Relaxed structures from a DFT study of O2 adsorbed on bare GaN(10-10)

They can include metastable forms and reference structures, such as a clean host or a free molecule. Learned potentials proposed many of the starting structures, and made any amorphous part.

A slab (Ga48N48O2, net moment 2 μB), relaxed in r2SCAN+rVV10 with the first 48 atoms held:
98
Lattice="10.8451 0 0 -4.9375 9.0948 0 0 0 26" pbc="T T F"
N 8.517 0.959 5
N 0.464 2.475 5
N 3.256 3.991 5
N 6.048 5.507 5
N -2.005 7.022 5
N 0.787 8.538 5
Ga 1.319 0.9 5.248
Ga 4.111 2.416 5.248
Ga 6.903 3.932 5.249
Ga -1.15 5.448 5.248
Ga 1.642 6.963 5.248
Ga 4.434 8.479 5.248
Ga 6.825 0.746 5.797
Ga -1.228 2.262 5.797
Ga 1.564 3.777 5.797
Ga 4.356 5.293 5.797
Ga -3.697 6.809 5.797
Ga -0.904 8.325 5.797
N 3.105 0.939 5.881
N 5.897 2.455 5.882
N -2.155 3.97 5.882
N 0.637 5.486 5.881
N 3.429 7.002 5.881
N -4.624 8.518 5.881
N 7.118 0.207 7.729
N -0.935 1.723 7.729
N 1.857 3.238 7.729
N 4.649 4.754 7.729
N -3.404 6.27 7.729
N -0.612 7.786 7.729
Ga -0.011 0.02 7.779
Ga 2.781 1.536 7.779
Ga 5.574 3.052 7.779
Ga -2.48 4.567 7.779
Ga 0.313 6.083 7.779
Ga 3.105 7.599 7.779
N 1.699 0.199 8.649
Ga 8.215 1.515 8.622
N 4.491 1.715 8.649
Ga 0.163 3.03 8.622
N 7.283 3.232 8.65
Ga 2.955 4.546 8.622
N -0.769 4.747 8.649
Ga 5.747 6.062 8.622
N 2.023 6.262 8.649
Ga -2.306 7.577 8.622
N 4.815 7.778 8.649
Ga 0.486 9.093 8.622
Ga 1.391 0.761 10.494
N 8.505 0.953 10.496
Ga 4.201 2.28 10.5
N 0.456 2.47 10.482
Ga 6.976 3.787 10.512
N 3.264 3.991 10.481
Ga -1.075 5.308 10.504
N 6.056 5.514 10.494
Ga 1.722 6.828 10.506
N -2.008 7.019 10.467
Ga 4.501 8.335 10.506
N 0.795 8.54 10.465
Ga 9.585 2.297 11.347
Ga 1.547 3.812 11.333
Ga -0.913 8.35 11.339
Ga 6.787 0.761 11.396
N 3.086 0.963 11.373
N 5.884 2.477 11.407
N 8.671 4.001 11.4
Ga 4.343 5.332 11.357
N 0.63 5.505 11.378
Ga -3.685 6.836 11.383
N 3.415 7.033 11.413
N -4.629 8.54 11.4
N -0.585 7.764 13.131
N 1.868 3.212 13.234
N 7.092 0.171 13.303
Ga 2.866 1.554 13.254
N 9.914 1.696 13.256
Ga 5.585 3 13.345
Ga 8.372 4.532 13.334
N 4.669 4.727 13.251
Ga 0.335 6.068 13.293
N -3.37 6.261 13.293
Ga 5.847 9.067 13.279
Ga 3.106 7.576 13.357
N 1.743 0.135 13.898
Ga 8.114 1.645 13.896
Ga 0.076 3.191 13.854
Ga 2.88 4.688 13.875
Ga 5.679 6.199 13.89
Ga 5.301 0.053 14.07
N 4.486 1.711 14.136
N 7.279 3.231 14.134
N -0.77 4.764 14.1
N 2.017 6.253 14.123
Ga -2.22 7.594 14.062
N 4.815 7.775 14.148
O -1.369 7.67 15.869
O -0.187 8.253 15.87

A slab (Ga48N48O2, net moment 2 μB), relaxed in r2SCAN+rVV10 with the first 48 atoms held:
98
Lattice="10.8451 0 0 -4.9375 9.0948 0 0 0 26" pbc="T T F"
N 8.517 0.959 5
N 0.464 2.475 5
N 3.256 3.991 5
N 6.048 5.507 5
N -2.005 7.022 5
N 0.787 8.538 5
Ga 1.319 0.9 5.248
Ga 4.111 2.416 5.248
Ga 6.903 3.932 5.249
Ga -1.15 5.448 5.248
Ga 1.642 6.963 5.248
Ga 4.434 8.479 5.248
Ga 6.825 0.746 5.797
Ga -1.228 2.262 5.797
Ga 1.564 3.777 5.797
Ga 4.356 5.293 5.797
Ga -3.697 6.809 5.797
Ga -0.904 8.325 5.797
N 3.105 0.939 5.881
N 5.897 2.455 5.882
N -2.155 3.97 5.882
N 0.637 5.486 5.881
N 3.429 7.002 5.881
N -4.624 8.518 5.881
N 7.118 0.207 7.729
N -0.935 1.723 7.729
N 1.857 3.238 7.729
N 4.649 4.754 7.729
N -3.404 6.27 7.729
N -0.612 7.786 7.729
Ga -0.011 0.02 7.779
Ga 2.781 1.536 7.779
Ga 5.574 3.052 7.779
Ga -2.48 4.567 7.779
Ga 0.313 6.083 7.779
Ga 3.105 7.599 7.779
N 1.699 0.199 8.649
Ga 8.215 1.515 8.622
N 4.491 1.715 8.649
Ga 0.163 3.03 8.622
N 7.283 3.232 8.65
Ga 2.955 4.546 8.622
N -0.769 4.747 8.649
Ga 5.747 6.062 8.622
N 2.023 6.262 8.649
Ga -2.306 7.577 8.622
N 4.815 7.778 8.649
Ga 0.486 9.093 8.622
Ga 1.409 0.764 10.5
N 8.51 0.954 10.481
Ga 4.184 2.271 10.511
N 0.472 2.475 10.481
Ga 6.978 3.793 10.505
N 3.265 3.998 10.493
Ga -1.069 5.312 10.506
N 6.045 5.504 10.467
Ga 1.709 6.819 10.507
N -1.997 7.025 10.465
Ga 4.507 8.34 10.494
N 0.776 8.531 10.496
Ga 6.793 0.782 11.347
Ga -1.245 2.297 11.333
Ga -3.706 6.835 11.339
N 3.092 0.961 11.406
N 5.879 2.485 11.4
Ga 1.552 3.816 11.357
N -2.162 3.99 11.378
Ga 4.368 5.32 11.383
N 0.623 5.517 11.413
N 3.424 7.024 11.401
Ga -0.942 8.34 11.396
N 6.201 8.542 11.373
N -3.376 6.249 13.131
N 9.921 1.697 13.234
Ga 0.074 0.039 13.254
N 7.122 0.181 13.255
Ga 2.794 1.485 13.344
Ga 5.58 3.016 13.334
N 1.877 3.211 13.252
Ga -2.456 4.553 13.293
N 4.683 4.746 13.293
Ga 3.056 7.552 13.279
N -0.637 7.75 13.303
Ga 0.315 6.06 13.357
Ga 5.323 0.13 13.896
Ga 8.13 1.676 13.854
Ga 0.087 3.173 13.875
Ga 2.887 4.684 13.89
N 4.859 7.714 13.898
N 1.695 0.196 14.134
N 4.488 1.715 14.135
N 7.284 3.249 14.099
N -0.776 4.739 14.124
Ga 5.833 6.079 14.061
N 2.024 6.26 14.148
Ga -2.428 7.633 14.069
O 6.689 6.157 15.869
O -2.976 6.745 15.869

A slab (Ga48N48O2, net moment 2 μB), relaxed in r2SCAN+rVV10 with the first 48 atoms held:
98
Lattice="10.8451 0 0 -4.9375 9.0948 0 0 0 26" pbc="T T F"
N 8.517 0.959 5
N 0.464 2.475 5
N 3.256 3.991 5
N 6.048 5.507 5
N -2.005 7.022 5
N 0.787 8.538 5
Ga 1.319 0.9 5.248
Ga 4.111 2.416 5.248
Ga 6.903 3.932 5.249
Ga -1.15 5.448 5.248
Ga 1.642 6.963 5.248
Ga 4.434 8.479 5.248
Ga 6.825 0.746 5.797
Ga -1.228 2.262 5.797
Ga 1.564 3.777 5.797
Ga 4.356 5.293 5.797
Ga -3.697 6.809 5.797
Ga -0.904 8.325 5.797
N 3.105 0.939 5.881
N 5.897 2.455 5.882
N -2.155 3.97 5.882
N 0.637 5.486 5.881
N 3.429 7.002 5.881
N -4.624 8.518 5.881
N 7.118 0.207 7.729
N -0.935 1.723 7.729
N 1.857 3.238 7.729
N 4.649 4.754 7.729
N -3.404 6.27 7.729
N -0.612 7.786 7.729
Ga -0.011 0.02 7.779
Ga 2.781 1.536 7.779
Ga 5.574 3.052 7.779
Ga -2.48 4.567 7.779
Ga 0.313 6.083 7.779
Ga 3.105 7.599 7.779
N 1.699 0.199 8.649
Ga 8.215 1.515 8.622
N 4.491 1.715 8.649
Ga 0.163 3.03 8.622
N 7.283 3.232 8.65
Ga 2.955 4.546 8.622
N -0.769 4.747 8.649
Ga 5.747 6.062 8.622
N 2.023 6.262 8.649
Ga -2.306 7.577 8.622
N 4.815 7.778 8.649
Ga 0.486 9.093 8.622
Ga 1.398 0.754 10.508
N 8.517 0.955 10.48
Ga 4.19 2.271 10.508
N 0.465 2.472 10.48
Ga 6.977 3.791 10.507
N 3.259 3.989 10.48
Ga -1.074 5.307 10.505
N 6.053 5.509 10.482
Ga 1.72 6.824 10.506
N -2.003 7.02 10.479
Ga 4.513 8.334 10.508
N 0.783 8.535 10.482
Ga 6.805 0.777 11.347
Ga 9.599 2.292 11.344
Ga 1.549 3.809 11.344
Ga 4.341 5.328 11.347
N 3.092 0.965 11.397
N 5.885 2.481 11.401
N -2.168 3.995 11.397
N 0.623 5.51 11.397
Ga -3.707 6.846 11.363
N 3.413 7.027 11.401
Ga -0.93 8.354 11.362
N -4.639 8.543 11.397
N 7.131 0.181 13.244
N 9.921 1.694 13.242
N 1.875 3.213 13.242
N 4.663 4.729 13.244
N -3.387 6.253 13.247
N -0.606 7.762 13.247
Ga 2.796 1.492 13.329
Ga 5.587 3.02 13.335
Ga 8.36 4.539 13.311
Ga 0.34 6.073 13.311
Ga 3.123 7.57 13.334
Ga -4.92 9.078 13.329
Ga 5.342 0.141 13.873
Ga 8.134 1.658 13.873
Ga 0.099 3.147 13.869
Ga 2.878 4.692 13.873
Ga 5.672 6.208 13.873
Ga -2.374 7.702 13.992
N 1.695 0.207 14.126
N 4.489 1.716 14.128
N 7.283 3.234 14.133
N -0.763 4.736 14.072
N 2.02 6.265 14.133
N 4.815 7.781 14.127
O -1.999 7.019 16.014
O -1.419 5.944 16.216
